Relaxed structures: Fm-3m SrF2(110) on R-3m RbYS2(10-14)

3 cells of SrF2(110) on 2 of RbYS2(10-14), with [1-10] along [1-210]; the film is strained by +3.2% and −0.9% in the plane and −0.9% along its normal. The learned potential PET-MAD placed the film on the substrate, for up to three pairs of terminations. DFT then relaxed up to 6 Å on each side of the interface, with the rest of the substrate held and the rest of the film rigid, and the same atoms of each slab alone.

The interface (54 F, 14 Rb, 28 S, 27 Sr and 14 Y atoms), relaxed in r2SCAN+rVV10:
137
Lattice="4.0475 0 0 0 17.8725 0 0 0 50.4" pbc="T T F"
S 2.026 0.532 6.701
Rb 0.006 6.787 6.659
S 2.026 9.468 6.701
Rb 0.006 15.723 6.659
Y 4.047 2.256 7.135
S 2.025 4.167 7.125
Y 4.047 11.192 7.135
S 2.025 13.103 7.125
S 0.001 2.355 9.774
S 0.001 11.291 9.774
Y 2.023 4.265 9.883
Rb 2.026 8.656 9.876
Y 2.023 13.201 9.883
Rb 2.026 17.593 9.876
S 0 6.103 10.097
S 0 15.039 10.097
S 2.024 4.202 12.664
S 2.024 13.138 12.664
Rb 0 1.603 12.888
Y 0 6.071 12.888
Rb 0 10.54 12.888
Y 0 15.008 12.888
S 2.024 7.941 13.111
S 2.024 16.877 13.111
S 0 6.035 15.652
S 0 14.971 15.652
Rb 2.024 3.437 15.875
Y 2.024 7.905 15.875
Rb 2.024 12.373 15.875
Y 2.024 16.841 15.875
S 0 0.838 16.099
S 0 9.774 16.099
S 2.024 7.868 18.639
S 2.024 16.805 18.639
Y 0 0.802 18.863
Rb 0 5.27 18.863
Y 0 9.738 18.863
Rb 0 14.206 18.863
S 2.024 2.671 19.087
S 2.024 11.607 19.087
S 0 9.676 21.604
S 0 0.783 21.67
Y 2.024 11.549 21.823
Rb 2.024 16.044 21.815
Y 2.024 2.637 21.888
Rb 2.024 7.095 21.854
S 0.001 13.397 22.003
S 0.001 4.511 22.129
S 2.025 11.499 24.593
S 2.025 2.692 24.689
Rb 0.001 9.039 24.74
Y 0.001 13.338 24.728
Y 0.001 4.649 24.895
S 2.025 15.178 24.863
S 2.025 6.442 25.131
Rb 0.002 17.802 25.108
F 0.001 13.273 27.054
F 0.002 4.082 27.153
F 0.002 9.87 27.512
F 0.002 1.219 27.623
Sr 2.025 2.579 27.608
Sr 2.025 8.401 27.68
Sr 2.025 14.707 27.678
F 0.002 16.065 27.709
F 0.002 7.148 27.792
Sr 0.002 11.47 29.387
F 2.025 12.996 29.434
F 2.026 4.079 29.503
Sr 0.002 5.575 29.543
F 2.025 1.139 29.613
F 2.025 10.026 29.552
Sr 0.002 17.542 29.606
F 2.025 6.997 29.681
F 2.025 16.077 29.694
F 0.002 10.063 31.537
F 0.002 12.989 31.502
F 0.002 1.142 31.622
Sr 2.026 2.608 31.608
F 0.002 4.084 31.566
F 0.002 7.064 31.599
Sr 2.025 8.562 31.597
Sr 2.025 14.484 31.586
F 0.002 15.973 31.614
F 2.026 1.104 33.598
F 2.026 4.083 33.598
Sr 0.002 5.572 33.598
F 2.026 7.061 33.598
F 2.026 10.04 33.598
Sr 0.002 11.53 33.598
F 2.026 13.019 33.598
F 2.026 15.998 33.598
Sr 0.002 17.487 33.598
F 0.002 1.104 35.621
Sr 2.026 2.593 35.621
F 0.002 4.083 35.621
F 0.002 7.061 35.621
Sr 2.026 8.551 35.621
F 0.002 10.04 35.621
F 0.002 13.019 35.621
Sr 2.026 14.508 35.621
F 0.002 15.998 35.621
F 2.026 1.104 37.644
F 2.026 4.083 37.644
Sr 0.002 5.572 37.644
F 2.026 7.061 37.644
F 2.026 10.04 37.644
Sr 0.002 11.53 37.644
F 2.026 13.019 37.644
F 2.026 15.998 37.644
Sr 0.002 17.487 37.644
Sr 2.025 2.593 39.643
Sr 2.025 8.551 39.643
Sr 2.025 14.508 39.643
F 0.002 1.101 39.679
F 0.002 4.084 39.679
F 0.002 7.058 39.679
F 0.002 10.042 39.679
F 0.002 13.015 39.679
F 0.002 15.999 39.679
F 2.025 1.098 41.663
F 2.026 4.089 41.663
F 2.025 7.056 41.663
F 2.026 10.046 41.663
F 2.025 13.013 41.663
F 2.026 16.004 41.663
Sr 0 5.573 41.765
Sr 0 11.53 41.765
Sr 0 17.488 41.765
Sr 2.026 2.593 43.545
Sr 2.026 8.55 43.545
Sr 2.026 14.508 43.545
F 0.004 1.212 43.696
F 0.004 3.974 43.69
F 0.004 7.169 43.696
F 0.004 9.932 43.69
F 0.004 13.127 43.696
F 0.004 15.889 43.69

The strained slab of Fm-3m SrF2(110) alone (54 F and 27 Sr atoms), relaxed in r2SCAN+rVV10:
81
Lattice="4.0475 0 0 0 17.8725 0 0 0 30.24" pbc="T T F"
F 0.002 1.209 7.044
F 0.002 3.97 7.048
F 0.002 7.166 7.044
F 0.003 13.126 7.049
F 0.002 15.889 7.05
F 0.002 9.93 7.052
Sr 2.025 2.591 7.196
Sr 2.025 8.548 7.195
Sr 2.025 14.507 7.195
Sr 4.047 5.57 8.973
Sr 0 11.528 8.972
Sr 4.047 17.486 8.974
F 2.025 1.096 9.078
F 2.025 4.086 9.079
F 2.025 7.053 9.078
F 2.025 10.044 9.078
F 2.025 13.011 9.075
F 2.025 16.002 9.08
F 0.001 1.098 11.064
Sr 2.024 2.59 11.099
F 0.001 4.08 11.065
F 0.001 7.054 11.063
Sr 2.024 8.547 11.099
F 0.001 10.038 11.064
F 0.001 13.013 11.063
Sr 2.024 14.505 11.099
F 0.001 15.997 11.063
F 2.024 1.1 13.098
F 2.024 4.079 13.098
Sr 0.001 5.568 13.098
F 2.024 7.058 13.098
F 2.024 10.036 13.098
Sr 0.001 11.526 13.098
F 2.024 13.015 13.098
F 2.024 15.994 13.098
Sr 0.001 17.483 13.098
F 0.001 1.1 15.121
Sr 2.024 2.59 15.121
F 0.001 4.079 15.121
F 0.001 7.058 15.121
Sr 2.024 8.547 15.121
F 0.001 10.036 15.121
F 0.001 13.015 15.121
Sr 2.024 14.505 15.121
F 0.001 15.994 15.121
F 2.024 1.1 17.144
F 2.024 4.079 17.144
Sr 0.001 5.568 17.144
F 2.024 7.058 17.144
F 2.024 10.036 17.144
Sr 0.001 11.526 17.144
F 2.024 13.015 17.144
F 2.024 15.994 17.144
Sr 0.001 17.483 17.144
Sr 2.024 2.589 19.143
Sr 2.024 8.547 19.143
Sr 2.024 14.504 19.143
F 0.001 1.097 19.18
F 0.001 4.08 19.179
F 0.001 7.054 19.18
F 0.001 10.038 19.179
F 0.001 13.012 19.18
F 0.001 15.995 19.179
F 2.024 1.094 21.164
F 2.025 4.085 21.163
F 2.024 7.052 21.164
F 2.025 10.042 21.163
F 2.024 13.009 21.164
F 2.025 16 21.163
Sr 4.047 5.569 21.265
Sr 4.047 11.526 21.265
Sr 4.047 17.484 21.265
Sr 2.025 2.589 23.046
Sr 2.025 8.546 23.046
Sr 2.025 14.504 23.046
F 0.003 1.208 23.196
F 0.003 3.971 23.19
F 0.003 7.165 23.196
F 0.003 9.928 23.19
F 0.003 13.123 23.196
F 0.003 15.886 23.19
